Relaxed structures from a DFT study of these cases:
- the reaction Sn(acac)2* + F* + Hacac(g) → Sn(acac)3* + HF(g) at a top Sn atom (originally bonded to 5 O and 1 F) on fluorinated rutile SnO2(110), with 9.3 F per nm²
- the reaction Sn(acac)3* + F* → Sn vacancy + SnF(acac)3(g) at a top Sn atom (originally bonded to 5 O and 1 F) on fluorinated rutile SnO2(110), with 9.3 F per nm²
- the reaction Sn* + 4 F* → Sn vacancy + SnF4(g) at a top Sn atom (originally bonded to 5 O and 1 F) on fluorinated rutile SnO2(110), with 9.3 F per nm²
- the reaction Sn* + 4 F* + 3 Hacac(g) → Sn vacancy + SnF(acac)3(g) + 3 HF(g) at a top Sn atom (originally bonded to 5 O and 1 F) on fluorinated rutile SnO2(110), with 9.3 F per nm²
- the reaction Sn(acac)2* + F* + Sn(acac)2(g) → Sn(acac)3* + SnF(acac)(g) at a top Sn atom (originally bonded to 5 O and 1 F) on fluorinated rutile SnO2(110), with 9.3 F per nm²
- the reaction Sn* + 4 F* + 3 Sn(acac)2(g) → Sn vacancy + SnF(acac)3(g) + 3 SnF(acac)(g) at a top Sn atom (originally bonded to 5 O and 1 F) on fluorinated rutile SnO2(110), with 9.3 F per nm²
- a top Sn atom (originally bonded to 5 O and 1 F) carrying 2 acac (the surface has 2 F fewer) on fluorinated rutile SnO2(110), with 9.3 F per nm²
- a top Sn atom (originally bonded to 5 O and 1 F) carrying 3 acac (the surface has 3 F fewer) on fluorinated rutile SnO2(110), with 9.3 F per nm²

They can include metastable forms and reference structures, such as a clean host or a free molecule. Learned potentials proposed many of the starting structures, and made any amorphous part.

A slab (C15F21H21O90Sn48), relaxed in r2SCAN+rVV10 with the first 78 atoms held:
195
Lattice="11.7086 0 0 4.0184 10.9974 0 0 0 35" pbc="T T F"
F 2.622 1.834 6.001
F 5.241 3.667 6.001
F 7.865 5.499 6.001
F 10.487 7.33 6.001
F 13.108 9.16 6
F 4.019 10.996 6
F 7.162 0.92 6.77
F 9.783 2.751 6.77
F 12.404 4.586 6.769
F 3.317 6.419 6.77
F 5.939 8.251 6.77
F 8.559 10.085 6.769
Sn 11.705 0.003 7.896
Sn 2.618 1.837 7.897
Sn 5.239 3.67 7.898
Sn 7.86 5.502 7.898
Sn 10.481 7.336 7.897
Sn 13.102 9.168 7.897
O 9.626 0.187 8.003
O 4.697 1.655 8.011
O 12.247 2.02 8.004
O 7.318 3.487 8.01
O 3.159 3.853 8.006
O 9.939 5.321 8.011
O 5.781 5.686 8.006
O 12.56 7.154 8.012
O 8.402 7.519 8.005
O 3.473 8.987 8.01
O 11.023 9.352 8.005
O 6.094 10.82 8.011
Sn 5.851 0.004 8.1
Sn 8.472 1.837 8.101
Sn 11.093 3.67 8.098
Sn 13.714 5.503 8.1
Sn 4.627 7.336 8.1
Sn 7.248 9.169 8.099
O 7.161 0.921 9.353
O 9.782 2.755 9.352
O 12.402 4.587 9.352
O 3.316 6.42 9.352
O 5.937 8.254 9.352
O 8.558 10.087 9.352
O 11.704 0.006 9.982
O 2.617 1.838 9.983
O 5.239 3.671 9.983
O 7.86 5.503 9.983
O 10.481 7.336 9.983
O 13.102 9.17 9.983
Sn 1.308 0.92 11.277
Sn 3.929 2.753 11.277
Sn 6.55 4.586 11.278
Sn 9.171 6.419 11.278
Sn 11.792 8.252 11.277
Sn 14.413 10.085 11.277
O 9.217 0.772 11.363
Sn 7.162 0.921 11.416
O 5.106 1.071 11.364
O 11.839 2.604 11.364
Sn 9.783 2.753 11.415
O 7.727 2.903 11.363
O 2.751 4.437 11.364
Sn 12.404 4.586 11.414
O 10.348 4.736 11.364
O 5.373 6.27 11.362
Sn 3.317 6.42 11.415
O 12.969 6.569 11.362
O 7.994 8.103 11.363
Sn 5.938 8.252 11.415
O 3.882 8.402 11.363
O 10.614 9.936 11.362
Sn 8.559 10.085 11.415
O 6.503 10.235 11.362
O 11.706 0.004 12.594
O 2.618 1.837 12.595
O 5.239 3.671 12.595
O 7.86 5.504 12.595
O 10.482 7.336 12.595
O 13.102 9.169 12.594
O 7.134 0.945 13.405
O 9.758 2.74 13.465
O 12.4 4.586 13.46
O 3.314 6.427 13.455
O 5.926 8.283 13.454
O 8.563 10.127 13.463
Sn 11.689 0.001 14.624
Sn 2.603 1.853 14.626
Sn 5.25 3.676 14.641
Sn 10.483 7.337 14.622
O 9.653 0.142 14.665
O 4.646 1.71 14.719
O 12.248 1.982 14.672
O 7.305 3.559 14.715
O 3.182 3.835 14.69
O 9.916 5.343 14.68
Sn 7.866 5.527 14.65
O 5.812 5.672 14.694
O 12.552 7.186 14.714
O 8.425 7.5 14.655
Sn 13.08 9.181 14.651
O 11.044 9.31 14.654
O 6.053 10.862 14.741
Sn 5.888 0.045 14.812
Sn 8.42 1.812 14.77
Sn 11.07 3.657 14.751
Sn 13.712 5.502 14.777
Sn 4.631 7.343 14.762
O 3.436 9.017 14.75
Sn 7.267 9.191 14.752
O 7.197 0.909 16.027
O 9.775 2.69 16.084
O 12.382 4.544 16.075
O 3.339 6.407 16.065
O 5.953 8.271 16.055
O 8.584 10.082 16.065
O 10.489 7.321 16.65
O 11.59 0.079 16.722
O 2.507 1.924 16.686
O 5.263 3.722 16.704
O 7.925 5.587 16.747
O 13.03 9.205 16.774
Sn 1.272 0.945 17.928
Sn 3.939 2.749 17.91
Sn 6.612 4.6 17.945
O 13.021 6.524 18.024
Sn 11.786 8.12 17.994
Sn 14.417 10.05 17.975
O 4.947 1.131 18.119
Sn 9.673 2.747 18.103
O 2.78 4.382 18.058
Sn 12.396 4.551 18.14
O 5.435 6.262 18.057
Sn 3.369 6.376 18.136
Sn 9.224 6.509 18.054
O 8.039 8.21 18.093
Sn 5.975 8.274 18.116
O 3.88 8.42 18.056
F 10.6 9.832 18.112
Sn 8.555 10.226 18.112
O 6.461 10.305 18.067
O 11.737 2.539 18.209
O 10.321 4.713 18.189
O 7.79 3.107 18.418
O 9.372 0.704 18.73
F 2.482 1.888 19.297
F 5.197 3.773 19.269
O 10.545 7.316 19.303
F 13.154 9.063 19.306
F 4.163 10.884 19.295
F 7.801 5.707 19.357
F 12.575 4.497 20.069
F 3.357 6.46 20.063
F 5.943 8.27 20.053
O 8.621 10.196 20.181
O 6.741 1.206 20.277
Sn 8.606 0.543 20.65
O 9.515 2.473 20.712
H 10.954 4.755 20.931
H 9.223 5.071 20.898
C 4.123 0.023 21.035
H 6.069 10.592 20.992
C 5.927 1.788 21.085
H 7.086 3.578 21.118
O 11.477 9.889 21.114
O 14.275 10.514 21.321
C 4.68 1.258 21.4
H 10.312 7.569 21.431
C 10.028 4.647 21.504
H 4.423 8.578 21.465
C 6.331 3.082 21.726
C 6.886 10.588 21.719
C 9.719 3.228 21.753
H 5.47 3.741 21.834
C 11.821 8.936 21.902
C 14.26 9.398 21.983
H 6.986 9.546 22.025
H 4.079 1.857 22.073
C 10.689 8.072 22.328
C 13.124 8.67 22.322
H 10.105 5.196 22.438
C 3.896 8.904 22.37
H 2.608 0.228 22.563
O 8.327 0.832 22.725
H 6.743 2.893 22.72
H 9.882 8.702 22.707
H 4.477 9.717 22.807
H 13.278 7.776 22.907
C 9.616 2.78 23.073
H 10.992 7.345 23.078
H 3.835 8.062 23.055
C 8.949 1.637 23.498
H 9.961 3.463 23.835
C 8.831 1.322 24.955
H 9.233 0.321 25.127
H 7.775 1.289 25.232
H 9.355 2.04 25.581

A slab (C15F21H21O90Sn48), relaxed in r2SCAN+rVV10 with the first 78 atoms held:
195
Lattice="11.7086 0 0 4.0184 10.9974 0 0 0 35" pbc="T T F"
F 2.622 1.834 6.001
F 5.241 3.667 6.001
F 7.865 5.499 6.001
F 10.487 7.33 6.001
F 13.108 9.16 6
F 4.019 10.996 6
F 7.162 0.92 6.77
F 9.783 2.751 6.77
F 12.404 4.586 6.769
F 3.317 6.419 6.77
F 5.939 8.251 6.77
F 8.559 10.085 6.769
Sn 11.705 0.003 7.896
Sn 2.618 1.837 7.897
Sn 5.239 3.67 7.898
Sn 7.86 5.502 7.898
Sn 10.481 7.336 7.897
Sn 13.102 9.168 7.897
O 9.626 0.187 8.003
O 4.697 1.655 8.011
O 12.247 2.02 8.004
O 7.318 3.487 8.01
O 3.159 3.853 8.006
O 9.939 5.321 8.011
O 5.781 5.686 8.006
O 12.56 7.154 8.012
O 8.402 7.519 8.005
O 3.473 8.987 8.01
O 11.023 9.352 8.005
O 6.094 10.82 8.011
Sn 5.851 0.004 8.1
Sn 8.472 1.837 8.101
Sn 11.093 3.67 8.098
Sn 13.714 5.503 8.1
Sn 4.627 7.336 8.1
Sn 7.248 9.169 8.099
O 7.161 0.921 9.353
O 9.782 2.755 9.352
O 12.402 4.587 9.352
O 3.316 6.42 9.352
O 5.937 8.254 9.352
O 8.558 10.087 9.352
O 11.704 0.006 9.982
O 2.617 1.838 9.983
O 5.239 3.671 9.983
O 7.86 5.503 9.983
O 10.481 7.336 9.983
O 13.102 9.17 9.983
Sn 1.308 0.92 11.277
Sn 3.929 2.753 11.277
Sn 6.55 4.586 11.278
Sn 9.171 6.419 11.278
Sn 11.792 8.252 11.277
Sn 14.413 10.085 11.277
O 9.217 0.772 11.363
Sn 7.162 0.921 11.416
O 5.106 1.071 11.364
O 11.839 2.604 11.364
Sn 9.783 2.753 11.415
O 7.727 2.903 11.363
O 2.751 4.437 11.364
Sn 12.404 4.586 11.414
O 10.348 4.736 11.364
O 5.373 6.27 11.362
Sn 3.317 6.42 11.415
O 12.969 6.569 11.362
O 7.994 8.103 11.363
Sn 5.938 8.252 11.415
O 3.882 8.402 11.363
O 10.614 9.936 11.362
Sn 8.559 10.085 11.415
O 6.503 10.235 11.362
O 11.706 0.004 12.594
O 2.618 1.837 12.595
O 5.239 3.671 12.595
O 7.86 5.504 12.595
O 10.482 7.336 12.595
O 13.102 9.169 12.594
O 7.169 0.92 13.402
O 9.763 2.736 13.459
O 12.403 4.581 13.453
O 3.306 6.436 13.459
O 5.928 8.271 13.464
O 8.569 10.116 13.465
Sn 2.612 1.857 14.627
Sn 7.854 5.51 14.623
Sn 13.081 9.171 14.641
Sn 4.026 10.993 14.623
O 9.672 0.134 14.706
O 4.652 1.708 14.711
O 12.266 1.984 14.687
O 7.295 3.537 14.671
Sn 5.254 3.671 14.65
Sn 11.071 3.661 14.746
O 3.191 3.836 14.711
O 9.92 5.362 14.702
O 5.787 5.667 14.682
O 12.522 7.175 14.73
Sn 10.469 7.338 14.652
O 8.424 7.5 14.658
O 3.44 9.01 14.731
O 11.035 9.296 14.674
O 6.09 10.861 14.698
Sn 5.891 0.044 14.769
Sn 8.43 1.802 14.801
Sn 13.709 5.503 14.763
Sn 4.628 7.344 14.785
Sn 7.269 9.183 14.753
O 7.152 0.901 16.019
O 9.77 2.744 16.048
O 12.405 4.548 16.059
O 3.293 6.43 16.073
O 5.97 8.283 16.087
O 8.616 10.073 16.079
O 7.82 5.574 16.649
O 2.596 1.862 16.704
O 5.276 3.715 16.746
O 13.018 9.148 16.727
O 4.09 10.969 16.686
O 10.387 7.381 16.778
Sn 3.953 2.743 17.94
Sn 14.397 10.11 17.888
Sn 1.318 0.92 17.952
F 7.729 3.017 17.991
Sn 6.54 4.717 17.998
O 10.313 4.658 18.029
Sn 11.763 8.195 18.001
O 3.851 8.468 18.048
O 9.337 0.727 18.128
O 11.834 2.529 18.143
Sn 9.757 2.637 18.084
O 2.768 4.405 18.099
Sn 12.383 4.532 18.123
O 5.321 6.328 18.058
Sn 9.095 6.348 18.052
Sn 3.279 6.449 18.14
O 12.914 6.546 18.079
Sn 8.618 10.182 18.096
O 8.062 8.199 18.22
Sn 5.952 8.292 18.161
O 6.533 10.302 18.191
O 4.951 1.096 18.324
O 10.626 9.783 18.718
F 2.504 1.92 19.325
F 5.208 3.74 19.297
O 7.793 5.514 19.298
F 10.531 7.091 19.336
F 13.204 9.017 19.262
F 4.104 10.943 19.31
O 9.4 2.939 20.113
F 12.33 4.501 20.068
F 3.236 6.484 20.077
F 5.859 8.318 20.094
O 8.879 10.445 20.593
Sn 10.993 10.589 20.584
O 8.902 0.187 20.691
O 6.707 1.622 20.689
H 6.321 10.283 20.758
O 11.448 8.663 21.12
C 4.107 0.311 21.248
C 9.96 2.831 21.241
C 5.761 2.171 21.349
H 6.842 4.011 21.286
H 9.929 4.954 21.398
H 11.954 6.165 21.386
H 14.725 9.403 21.389
C 9.871 0.352 21.525
C 4.521 1.573 21.626
C 6.771 10.817 21.595
H 13.43 6.994 21.704
C 10.371 1.61 21.82
H 2.108 0.631 21.927
C 6.072 3.527 21.887
H 5.185 4.157 21.939
C 10.129 4.092 22.029
C 12.433 6.809 22.125
H 3.801 2.177 22.162
C 11.726 8.103 22.239
C 14.483 10.135 22.165
H 11.137 4.15 22.437
H 6.866 10.067 22.388
H 11.079 1.675 22.637
H 15.388 10.375 22.72
O 10.796 10.825 22.691
H 13.764 9.667 22.842
H 6.461 3.389 22.903
H 9.426 4.083 22.868
H 12.528 6.301 23.082
C 11.433 8.679 23.481
C 10.994 9.989 23.642
H 11.637 8.096 24.368
C 10.763 10.548 25.011
H 9.747 10.945 25.066
H 7.423 0.392 25.17
H 10.911 9.808 25.793

A slab (C15F21H21O90Sn48), relaxed in r2SCAN+rVV10 with the first 78 atoms held:
195
Lattice="11.7086 0 0 4.0184 10.9974 0 0 0 35" pbc="T T F"
F 2.622 1.834 6.001
F 5.241 3.667 6.001
F 7.865 5.499 6.001
F 10.487 7.33 6.001
F 13.108 9.16 6
F 4.019 10.996 6
F 7.162 0.92 6.77
F 9.783 2.751 6.77
F 12.404 4.586 6.769
F 3.317 6.419 6.77
F 5.939 8.251 6.77
F 8.559 10.085 6.769
Sn 11.705 0.003 7.896
Sn 2.618 1.837 7.897
Sn 5.239 3.67 7.898
Sn 7.86 5.502 7.898
Sn 10.481 7.336 7.897
Sn 13.102 9.168 7.897
O 9.626 0.187 8.003
O 4.697 1.655 8.011
O 12.247 2.02 8.004
O 7.318 3.487 8.01
O 3.159 3.853 8.006
O 9.939 5.321 8.011
O 5.781 5.686 8.006
O 12.56 7.154 8.012
O 8.402 7.519 8.005
O 3.473 8.987 8.01
O 11.023 9.352 8.005
O 6.094 10.82 8.011
Sn 5.851 0.004 8.1
Sn 8.472 1.837 8.101
Sn 11.093 3.67 8.098
Sn 13.714 5.503 8.1
Sn 4.627 7.336 8.1
Sn 7.248 9.169 8.099
O 7.161 0.921 9.353
O 9.782 2.755 9.352
O 12.402 4.587 9.352
O 3.316 6.42 9.352
O 5.937 8.254 9.352
O 8.558 10.087 9.352
O 11.704 0.006 9.982
O 2.617 1.838 9.983
O 5.239 3.671 9.983
O 7.86 5.503 9.983
O 10.481 7.336 9.983
O 13.102 9.17 9.983
Sn 1.308 0.92 11.277
Sn 3.929 2.753 11.277
Sn 6.55 4.586 11.278
Sn 9.171 6.419 11.278
Sn 11.792 8.252 11.277
Sn 14.413 10.085 11.277
O 9.217 0.772 11.363
Sn 7.162 0.921 11.416
O 5.106 1.071 11.364
O 11.839 2.604 11.364
Sn 9.783 2.753 11.415
O 7.727 2.903 11.363
O 2.751 4.437 11.364
Sn 12.404 4.586 11.414
O 10.348 4.736 11.364
O 5.373 6.27 11.362
Sn 3.317 6.42 11.415
O 12.969 6.569 11.362
O 7.994 8.103 11.363
Sn 5.938 8.252 11.415
O 3.882 8.402 11.363
O 10.614 9.936 11.362
Sn 8.559 10.085 11.415
O 6.503 10.235 11.362
O 11.706 0.004 12.594
O 2.618 1.837 12.595
O 5.239 3.671 12.595
O 7.86 5.504 12.595
O 10.482 7.336 12.595
O 13.102 9.169 12.594
O 7.172 0.887 13.393
O 9.789 2.718 13.447
O 5.938 8.251 13.444
O 12.414 4.59 13.453
O 3.315 6.413 13.458
O 8.591 10.077 13.452
O 4.665 1.684 14.632
O 7.311 3.534 14.632
Sn 5.253 3.653 14.639
Sn 4.027 10.986 14.633
O 9.674 0.137 14.723
Sn 2.633 1.845 14.655
Sn 8.426 1.799 14.736
O 12.277 1.982 14.729
Sn 11.098 3.665 14.715
O 3.182 3.829 14.691
O 9.917 5.34 14.68
Sn 7.861 5.494 14.663
O 5.808 5.663 14.722
O 12.548 7.174 14.707
Sn 10.488 7.318 14.651
O 8.428 7.472 14.73
O 3.441 9.007 14.704
Sn 7.265 9.17 14.722
Sn 13.092 9.167 14.664
O 11.046 9.287 14.717
O 6.081 10.857 14.696
Sn 5.898 0.035 14.786
Sn 2.009 5.493 14.783
Sn 4.625 7.332 14.752
O 7.174 0.943 16.005
O 9.76 2.761 15.997
O 5.902 8.323 16.027
O 8.564 10.096 16.019
O 12.371 4.58 16.081
O 3.304 6.441 16.076
O 2.689 1.844 16.742
O 5.287 3.613 16.669
O 10.533 7.224 16.744
O 4.046 10.979 16.719
O 7.898 5.415 16.777
O 13.09 9.125 16.784
Sn 1.372 0.91 17.932
O 7.989 8.089 17.903
F 10.64 9.81 17.946
Sn 9.857 2.645 17.954
Sn 6.475 4.589 18.001
O 5.404 6.322 17.985
Sn 8.573 10.122 18.027
Sn 14.403 10.115 17.987
O 11.882 2.538 18.084
Sn 4.069 2.71 18.106
O 2.784 4.371 18.059
Sn 3.353 6.363 18.131
Sn 9.181 6.424 18.063
Sn 11.804 8.14 18.055
Sn 5.939 8.278 18.077
Sn 12.441 4.533 18.161
O 10.315 4.645 18.219
O 12.994 6.528 18.179
O 3.859 8.444 18.182
O 6.502 10.24 18.162
F 7.922 3.067 18.338
O 9.444 0.801 18.41
O 4.948 0.978 18.382
O 5.314 3.71 19.312
F 7.806 5.514 19.325
F 13.083 9.163 19.346
F 4.175 10.952 19.331
F 2.491 1.865 19.367
O 10.397 7.468 19.4
F 8.856 9.541 19.916
H 7.895 0.956 19.954
F 12.378 4.409 20.093
F 3.498 6.372 20.058
O 6.322 8.118 20.113
H 3.745 8.48 20.816
C 7.612 1.213 20.979
H 7.22 2.228 20.999
C 5.757 7.941 21.239
O 8.525 6.836 21.341
C 6.602 0.228 21.44
Sn 9.867 8.333 21.398
O 11.043 9.99 21.412
H 4.739 9.76 21.498
H 2.409 0.615 21.633
H 8.518 1.127 21.586
C 4.512 8.693 21.56
H 13.332 5.216 21.728
O 11.682 7.312 21.666
C 5.35 0.654 21.847
H 5.164 1.718 21.795
H 2.465 6.712 21.893
C 7.573 6.486 22.152
C 6.314 7.058 22.187
C 8.295 10.831 22.227
O 8.318 9.563 22.267
H 7.964 4.442 22.396
C 13.499 6.043 22.424
C 2.966 0.475 22.566
H 4.136 8.457 22.553
C 12.205 6.721 22.677
H 3.098 1.46 23.011
C 7.897 5.327 23.037
H 5.672 6.775 23.01
H 6.408 10.824 23.224
H 2.246 5.681 23.344
H 8.877 5.456 23.497
O 9.789 8.06 23.528
H 7.135 5.15 23.793
C 11.653 6.685 23.964
C 10.504 7.368 24.328
H 12.192 6.139 24.724
C 10.018 7.348 25.746
H 8.981 7.008 25.763
H 10.022 8.368 26.137
H 10.626 6.712 26.384
